Relaxed surfaces of Sr5CdP2F (I4/mcm)

Miller indices refer to the conventional cell with roughly a = 8.6 Å, c = 14.7 Å. A slab's termination, or an adsorbate's site, needn't be the most stable one. Unless it was free, the lattice is the bulk crystal's, which may come from another functional.

A (001) slab (4 Cd, 4 F, 8 P and 20 Sr atoms), relaxed in r2SCAN with the first 14 atoms held:
36
Lattice="8.5472 0 0 0 8.5472 0 0 0 30.0502" pbc="T T F"
Sr 0 0 13.11
P 2.91 1.364 13.11
P 7.183 2.91 13.11
Sr 4.274 4.274 13.11
P 1.364 5.637 13.11
P 5.637 7.183 13.11
Sr 5.52 1.247 15.025
Sr 1.247 3.027 15.025
Sr 7.3 5.52 15.025
Sr 3.027 7.3 15.025
Cd 0 0 16.773
F 4.274 0 16.773
F 0 4.274 16.773
Cd 4.274 4.274 16.773
Sr 3.073 1.154 7.953
Sr 1.201 5.427 7.953
Cd 4.045 4.19 9.469
Cd 0.229 8.464 9.469
F 4.257 0.108 9.579
F 0.016 4.382 9.579
Sr 5.602 1.282 11.136
Sr 7.218 5.556 11.136
Sr 1.192 3.026 11.21
Sr 3.082 7.299 11.209
Sr 7.301 2.904 18.397
Sr 5.521 7.178 18.397
Sr 3.164 1.292 18.627
Sr 1.11 5.565 18.628
P 1.342 2.961 20.195
P 2.932 7.235 20.195
Sr 0.176 0.083 20.637
Sr 4.098 4.357 20.637
P 5.901 1.832 20.763
P 6.92 6.106 20.762
Sr 7.845 3.735 22.028
Sr 4.976 8.009 22.028

A (102) slab (8 Cd, 8 F, 16 P and 40 Sr atoms), relaxed in r2SCAN:
72
Lattice="8.5472 0 0 0 22.5133 0 0 0 25.518" pbc="T T F"
Sr 7.613 1.492 7.994
P 6.785 4.341 8.019
Sr 0.933 12.749 7.994
P 1.762 15.598 8.019
Sr 5.498 6.968 8.148
Sr 3.048 18.224 8.147
F 4.408 9.036 8.618
F 4.139 20.293 8.618
Sr 4.181 3.276 8.834
Cd 8.43 9.009 8.773
Sr 4.366 14.533 8.834
Cd 0.116 20.266 8.773
Sr 0.865 5.381 8.994
Sr 7.681 16.638 8.994
Sr 5.589 10.979 9.319
Sr 2.957 22.236 9.32
P 1.344 2.295 9.663
P 7.202 13.552 9.663
P 5.624 0.99 10.358
P 2.922 12.246 10.357
Sr 2.992 8.992 10.57
Sr 5.554 20.249 10.57
Sr 7.207 3.55 11.015
Sr 1.34 14.807 11.015
F 8.529 5.647 11.274
Cd 4.249 5.692 11.299
F 0.018 16.904 11.273
Cd 4.297 16.949 11.299
Sr 8.455 0.03 11.466
Sr 0.091 11.287 11.466
Sr 7.347 7.731 11.947
Sr 1.199 18.987 11.947
Sr 2.921 2.241 12.206
Sr 5.625 13.498 12.205
P 5.726 10.26 12.302
P 2.82 21.516 12.302
P 1.452 9.008 13.216
P 7.094 20.265 13.216
Sr 1.352 5.77 13.313
Sr 7.194 17.027 13.312
Sr 5.473 0.281 13.571
Sr 3.074 11.537 13.571
Sr 4.364 7.982 14.052
Sr 4.182 19.238 14.052
Cd 0.024 2.319 14.219
F 4.291 2.365 14.244
F 4.255 13.621 14.244
Cd 8.522 13.576 14.219
Sr 5.613 4.461 14.503
Sr 2.933 15.718 14.503
Sr 7.266 10.276 14.948
Sr 1.281 21.533 14.948
P 7.196 7.022 15.161
P 1.351 18.278 15.16
P 2.928 5.716 15.855
P 5.618 16.973 15.855
Sr 1.316 8.289 16.199
Sr 7.231 19.546 16.198
Sr 3.407 2.63 16.524
Sr 5.139 13.887 16.524
Sr 0.092 4.735 16.684
Cd 4.156 10.259 16.745
Sr 8.455 15.993 16.684
Cd 4.39 21.516 16.745
F 0.134 10.233 16.9
F 8.412 21.489 16.9
Sr 7.322 1.044 17.371
Sr 1.224 12.301 17.37
P 6.035 3.67 17.499
Sr 5.207 6.52 17.524
P 2.511 14.927 17.499
Sr 3.34 17.776 17.524

A (112) slab (6 Cd, 6 F, 12 P and 30 Sr atoms), relaxed in r2SCAN:
54
Lattice="9.4965 0 0 0 12.0876 0 0 0 29.3855" pbc="T T F"
F 4.752 3.163 7.918
Sr 0.056 0.101 8
Sr 2.335 3.355 8.206
P 8.842 2.83 8.517
Sr 6.359 4.794 8.817
Sr 6.034 1.335 8.95
Sr 0.467 8.758 9.863
Cd 2.839 -0.001 10.001
Sr 5.282 9.041 9.991
P 7.649 11.027 10.024
Cd 2.953 6.098 10.139
P 7.54 7.092 10.288
Sr 9.185 4.79 11.105
Sr 9.03 1.275 11.363
P 6.371 3.003 11.528
Sr 3.41 3.031 12.165
F 0.896 9.035 12.27
F 0.941 3.031 12.373
Sr 5.693 6.035 12.392
Sr 5.656 12.037 12.387
Sr 7.926 9.042 12.701
P 4.928 9.089 13.148
Sr 2.259 10.796 13.433
Sr 2.267 7.296 13.452
Sr 6.354 3.037 14.551
P 3.727 1.067 14.693
P 3.727 4.938 14.693
Cd 8.475 6.034 14.693
Cd 8.475 12.072 14.693
Sr 1.1 3.037 14.834
Sr 5.187 7.296 15.934
Sr 5.195 10.796 15.953
P 2.526 9.089 16.238
Sr 9.025 9.042 16.685
F 6.513 3.031 17.012
Sr 1.761 6.035 16.994
Sr 1.798 12.037 16.999
F 6.558 9.035 17.115
Sr 4.044 3.031 17.22
P 1.083 3.003 17.858
Sr 7.92 1.275 18.023
Sr 7.766 4.79 18.28
P 9.411 7.092 19.097
Cd 4.501 6.098 19.246
Cd 4.615 -0.001 19.385
Sr 2.172 9.041 19.394
P 9.301 11.027 19.362
Sr 6.987 8.758 19.522
Sr 1.42 1.335 20.435
Sr 1.095 4.794 20.569
P 8.108 2.83 20.869
Sr 5.119 3.355 21.18
Sr 7.398 0.101 21.386
F 2.702 3.163 21.467

A (101) slab (8 Cd, 8 F, 16 P and 40 Sr atoms), relaxed in r2SCAN:
72
Lattice="9.4965 0 0 -1.8038 15.2657 0 0 0 30.1652" pbc="T T F"
Sr 4.295 12.625 7.867
Sr 5.829 2.919 8.042
Sr 0.297 10.664 7.963
P 6.323 0.2 8.949
P 0.725 7.962 9.022
Sr 7.341 7.301 9.368
Sr 1.603 14.917 9.417
F 4.953 7.16 9.581
Cd 2.798 3.124 9.74
Sr 3.433 9.014 9.718
Cd 6.681 10.923 9.669
F -0.759 14.853 9.657
Sr 9.022 1.42 9.768
P 2.085 11.888 10.045
P 7.466 4.123 10.148
Sr 0.637 5.683 10.989
Sr 4.555 13.509 11.346
Sr -0.717 13.245 11.443
Sr 5 5.671 11.48
Sr 0.078 9.508 11.486
Sr 5.713 1.934 11.561
P 7.611 7.239 12.565
P 1.914 14.932 12.564
Sr 6.095 9.862 12.995
Sr 2.211 2.248 13.116
F 0.914 4.366 13.161
F 4.75 11.954 13.241
Cd 8.481 0.503 13.266
Cd 2.866 8.152 13.264
Sr 7.962 4.233 13.427
Sr 2.286 11.822 13.443
P 4.968 3.822 13.929
P -0.689 11.454 13.913
Sr -0.458 8.416 14.982
Sr 5.182 0.693 15.061
Sr 2.271 5.121 15.103
Sr 5.675 6.742 15.092
Sr -0.025 14.337 15.072
Sr 6.107 12.663 15.183
P 2.485 1.992 16.235
P 6.338 9.626 16.251
Sr 8.988 1.581 16.738
Sr 3.363 9.258 16.721
Cd 8.468 5.31 16.898
F 0.899 9.126 16.924
Cd 2.783 12.928 16.901
F 6.539 1.448 17.004
Sr 5.242 3.565 17.048
Sr -0.446 11.218 17.169
P 3.735 6.147 17.601
P 7.535 13.84 17.599
Sr 1.739 3.88 18.603
Sr 2.453 0.144 18.685
Sr 6.365 7.834 18.721
Sr 5.571 11.572 18.679
Sr 1.094 7.571 18.819
Sr 6.816 0.13 19.176
P -0.013 1.691 20.016
P 3.564 9.192 20.12
Cd 4.654 2.69 20.424
Sr 7.928 4.394 20.397
Sr 2.216 12.066 20.447
F 6.408 6.226 20.508
Cd -1.032 10.156 20.495
F 0.696 13.92 20.583
Sr 4.045 6.163 20.748
Sr 7.804 13.779 20.796
P 4.924 13.117 21.143
P 1.129 5.614 21.215
Sr 1.624 2.895 22.123
Sr 5.352 10.416 22.202
Sr 1.353 8.455 22.298

A (101) slab (4 Cd, 4 F, 8 P and 20 Sr atoms), relaxed in r2SCAN with the first 15 atoms held:
36
Lattice="8.5472 0 0 -4.2736 8.4806 0 0 0 30.0533" pbc="T T F"
P -1.364 3.486 12.569
Sr 5.52 0.994 13.041
F 0 7.337 13.237
Cd 4.274 7.337 13.237
Sr 1.247 5.199 13.433
P 2.91 2.707 13.905
Sr 5.52 4.302 14.971
Sr 0 2.02 15.083
Sr -1.247 8.218 15.195
P 5.637 1.333 16.261
Sr 3.027 7.321 16.732
Cd 0 5.183 16.928
F 4.274 5.183 16.928
Sr 3.027 3.046 17.124
P 1.364 0.554 17.596
Sr 3.188 3.888 7.912
Sr -0.4 6.557 7.855
P 5.504 5.519 8.937
Sr -1.342 3.107 9.436
F -0.091 1.105 9.625
Cd 4.316 0.989 9.669
Sr 3.224 7.418 9.704
P 1.306 4.912 10.019
Sr -1.307 6.432 11.339
Sr 1.276 1.865 11.444
Sr 4.235 4.181 11.444
Sr -0.012 8.223 18.635
Sr 7.296 2.14 18.683
Sr 5.359 5.987 19.104
P 2.803 7.667 19.981
Sr 1.053 5.049 20.412
Cd 4.058 2.91 20.472
F 0.087 2.84 20.575
Sr 1.152 0.69 20.798
P -1.154 6.962 21.135
Sr 5.266 0.087 22.112

A (312) slab (10 Cd, 10 F, 20 P and 50 Sr atoms), relaxed in r2SCAN:
90
Lattice="9.4965 0 0 3.6076 22.2223 0 0 0 28.0787" pbc="T T F"
Cd 8.757 6.167 7.912
Sr 4.88 0.084 8.221
Sr 2.384 4.13 8.239
Sr 7.672 9.628 8.506
Sr 5.253 13.398 8.504
P 8.11 12.545 8.679
P 5.366 16.528 8.764
Sr 3.947 19.132 8.949
F 0.963 2.451 9.043
Sr 2.018 7.921 9.031
F 2.904 13.443 9.016
Sr 8.069 2.255 9.206
Sr 5.448 5.935 9.229
P 4.979 2.801 9.429
P 11.074 21.498 9.363
Sr 10.795 11.841 9.777
Sr 7.879 15.275 9.916
Cd 4.626 9.779 10.218
Sr 3.118 15.442 10.369
Cd 6.461 20.93 10.567
Sr 9.677 19.317 10.816
P 9.447 9.164 10.944
P 2.599 5.472 10.994
Sr 2.247 2.137 11.109
F 8.406 17.269 11.346
Sr 9.097 5.94 11.355
F 6.596 6.119 11.371
Sr 7.42 11.855 11.5
Sr 5.699 0.695 11.729
Sr 5.895 17.533 11.674
P 5.565 14.333 11.922
P 12.35 18.047 11.904
Sr 12.663 21.227 11.992
Sr 5.198 4.319 12.394
Sr 6.779 8.277 12.634
Sr 2.538 8.01 12.678
Cd 8.496 2.591 12.811
Cd 10.299 13.7 12.779
Sr 4.075 11.995 13.126
Sr 9.69 17.188 13.531
P 9.962 20.543 13.672
P 3.73 2.023 13.806
Sr 1.803 4.537 14.04
F 2.721 10.094 13.977
Sr 9.739 10.307 14.048
Sr 3.606 15.648 14.038
Sr 6.971 20.99 14.031
F 4.492 21.203 14.102
P 9.373 7.052 14.273
P 6.747 10.754 14.406
Sr 7.019 14.109 14.547
Sr 3.139 19.3 14.951
Cd 4.607 6.484 15.267
Cd 6.411 17.597 15.3
Sr 6.324 0.798 15.444
Sr 1.068 1.065 15.402
Sr 7.905 4.755 15.685
Sr 4.047 10.07 16.087
P 4.36 13.251 16.175
P 11.144 16.963 16.154
Sr 7.404 8.38 16.35
Sr 10.815 13.763 16.403
Sr 9.294 19.443 16.58
F 6.507 2.956 16.707
Sr 4.006 3.135 16.723
F 8.304 14.028 16.731
Sr 1.359 6.937 16.97
P 1.008 3.602 17.086
P 7.263 22.132 17.134
Sr 7.033 11.981 17.262
Cd 10.249 10.367 17.512
Sr 4.093 15.858 17.708
Cd 12.084 21.52 17.861
Sr 8.831 16.023 18.158
Sr 5.915 19.455 18.302
P 8.124 6.274 18.649
P 5.636 9.8 18.715
Sr 7.657 3.139 18.849
Sr 5.034 6.82 18.872
Sr 1.589 1.154 19.049
F 2.644 6.624 19.036
Sr 3.267 12.167 19.129
F 4.306 17.855 19.063
P 11.343 14.77 19.314
P 8.6 18.752 19.4
Sr 11.456 17.895 19.584
Sr 9.038 21.67 19.572
Sr 1.222 4.945 19.841
Sr 8.223 8.991 19.858
Cd 4.347 2.908 20.167

A (312) slab (10 Cd, 10 F, 20 P and 50 Sr atoms), relaxed in r2SCAN with the first 30 atoms held:
90
Lattice="9.4965 0 0 3.6076 22.2223 0 0 0 28.0019" pbc="T T F"
P 5.531 14.286 11.854
P 12.408 17.999 11.962
Sr 12.658 21.229 11.955
Sr 5.204 4.288 12.378
Sr 2.48 8.017 12.695
Cd 8.475 2.58 12.771
Sr 6.778 8.255 12.848
Cd 10.279 13.692 12.771
Sr 4.054 11.984 13.165
Sr 9.704 17.265 13.588
P 9.953 20.496 13.581
P 3.727 1.986 13.689
Sr 6.98 20.995 13.905
Sr 1.804 4.536 14.039
F 2.706 10.092 14.039
Sr 3.608 15.647 14.039
F 4.509 21.203 14.039
Sr 9.732 10.3 14.174
P 9.377 7.087 14.39
P 6.758 10.799 14.498
Sr 7.008 14.03 14.491
Sr 3.161 19.311 14.914
Sr 6.326 0.818 15.23
Cd 4.629 6.492 15.307
Cd 6.433 17.603 15.307
Sr 1.128 1.055 15.384
Sr 7.9 4.785 15.701
Sr 4.054 10.066 16.124
P 4.303 13.296 16.116
P 11.181 17.009 16.224
Cd 2.745 16.512 7.439
Cd 8.788 6.117 7.918
Sr 4.918 0.082 8.131
Sr 2.417 4.168 8.214
Sr 7.607 9.558 8.555
P 5.205 16.427 8.619
P 8.067 12.46 8.694
Sr 5.178 13.247 8.724
Sr 3.886 19.185 8.934
F 0.988 2.472 8.958
Sr 1.978 7.937 9.054
F 2.822 13.388 9.095
Sr 8.091 2.285 9.152
Sr 5.465 5.982 9.301
P 11.095 21.515 9.343
P 4.992 2.817 9.357
Sr 7.985 15.275 9.631
Sr 10.744 11.775 9.821
Cd 4.598 9.752 10.303
Sr 2.961 15.376 10.481
Cd 6.487 20.881 10.458
Sr 9.735 19.202 10.677
Sr 2.244 2.136 11.036
P 2.564 5.465 10.992
P 9.403 9.128 11.006
F 8.412 17.199 11.241
Sr 9.066 5.954 11.39
F 6.584 6.146 11.455
Sr 7.43 11.819 11.53
Sr 5.694 0.647 11.599
Sr 5.905 17.42 11.588
Sr 10.791 13.794 16.407
Sr 7.413 8.406 16.479
Sr 9.288 19.498 16.544
F 6.52 2.909 16.64
Sr 4.03 3.129 16.728
F 8.281 14.052 16.721
Sr 1.399 6.934 17.035
P 1.011 3.588 17.104
P 7.28 22.143 17.086
Sr 7.007 12.036 17.322
Cd 10.242 10.373 17.597
Sr 4.111 15.855 17.716
Cd 12.085 21.569 17.802
Sr 8.816 16.063 18.136
Sr 5.91 19.473 18.255
Sr 7.61 3.125 18.791
P 8.141 6.266 18.753
P 5.637 9.822 18.766
Sr 5.028 6.82 18.931
Sr 1.619 1.168 19.003
F 4.325 17.871 19.05
F 2.64 6.589 19.154
Sr 3.225 12.184 19.156
P 11.328 14.787 19.313
P 8.597 18.795 19.372
Sr 11.463 17.925 19.506
Sr 9.076 21.659 19.494
Sr 1.168 4.926 19.853
Sr 8.217 9.011 19.945

A (314) slab (10 Cd, 10 F, 20 P and 50 Sr atoms, net moment 0.1 μB), relaxed in r2SCAN:
90
Lattice="9.4965 0 0 -1.8038 25.9108 0 0 0 26.2739" pbc="T T F"
F 4.758 2.464 7.818
Sr 6.449 0.735 7.923
Sr 3.175 22.454 8
Sr 2.328 2.501 8.064
Sr 3.303 6.989 8.424
P 8.834 2.607 8.545
P 5.565 23.966 8.625
Sr -0.157 5.543 8.77
P 0.856 8.536 9.04
Cd 6.637 12.318 8.979
Cd 1.233 25.148 9.046
Sr 3.955 18.67 9.173
Sr 5.997 3.83 9.417
Sr 3.279 10.532 9.402
P 1.952 13.065 9.474
F 4.78 8.441 9.641
Sr 7.298 8.592 9.612
Sr 4.226 14.855 9.587
Sr -0.255 15.035 9.771
F -0.732 21.402 10.129
Sr 6.389 21.582 10.16
Sr 7.338 25.84 10.222
Sr 0.507 19.404 10.486
Sr 0.003 11.302 10.746
P 2.074 16.83 10.707
P 3.238 21.124 10.732
Cd 2.799 4.701 10.898
Cd 6.764 17.812 10.888
Sr 3.952 24.273 11.14
P 7.507 5.813 11.233
P 6.334 1.42 11.336
Sr 9.029 3.172 11.651
Sr 0.498 22.701 11.723
Sr 0.734 7.668 11.888
F 4.718 14.079 11.866
Sr 3.364 1.236 11.967
F 0.879 1.142 12.081
Sr 4.955 7.556 12.063
Sr 6.044 12.045 12.386
Sr 2.26 13.934 12.374
P 7.529 9.412 12.567
P -0.776 13.832 12.661
Sr 3.408 18.454 12.849
Sr 5.645 3.964 13.132
Cd 2.78 10.389 13.052
Sr 0.002 16.919 13.139
Cd 6.721 23.451 13.219
Sr 6.094 15.383 13.428
P 0.782 20.007 13.619
P 1.971 24.426 13.706
Sr 7.241 19.908 13.9
Sr 3.458 21.794 13.885
Sr 6.346 0.375 14.205
F 0.924 6.785 14.191
Sr 7.935 6.687 14.297
Sr 1.072 0.263 14.386
F 4.784 19.761 14.409
Sr 2.267 4.753 14.622
Sr -0.497 11.138 14.554
P 4.964 6.507 14.93
P 3.788 2.115 15.031
Sr 5.546 9.565 15.129
Cd 8.5 3.223 15.37
Cd 2.739 16.028 15.391
P 6.263 12.713 15.543
Sr 0.001 22.54 15.53
P 7.427 17.008 15.572
Sr -0.5 14.433 15.792
Sr 2.158 7.997 16.051
Sr 3.112 12.256 16.112
F 0.736 12.435 16.148
Sr 0.255 18.802 16.506
F 4.719 25.398 16.624
Sr 5.276 18.979 16.686
Sr 2.202 25.254 16.66
Sr 5.302 4.093 16.848
P 7.545 20.776 16.8
Sr 6.22 23.311 16.863
Sr 5.546 15.165 17.105
Cd 8.257 8.68 17.228
P -0.853 25.301 17.232
Cd 2.86 21.51 17.3
Sr 1.969 2.382 17.51
P 3.934 9.87 17.645
P 2.466 5.319 17.724
Sr 7.999 0.939 17.845
Sr 8.972 5.417 18.206
Sr 4.854 7.188 18.343
Sr 6.325 11.378 18.272
F 6.543 5.457 18.447
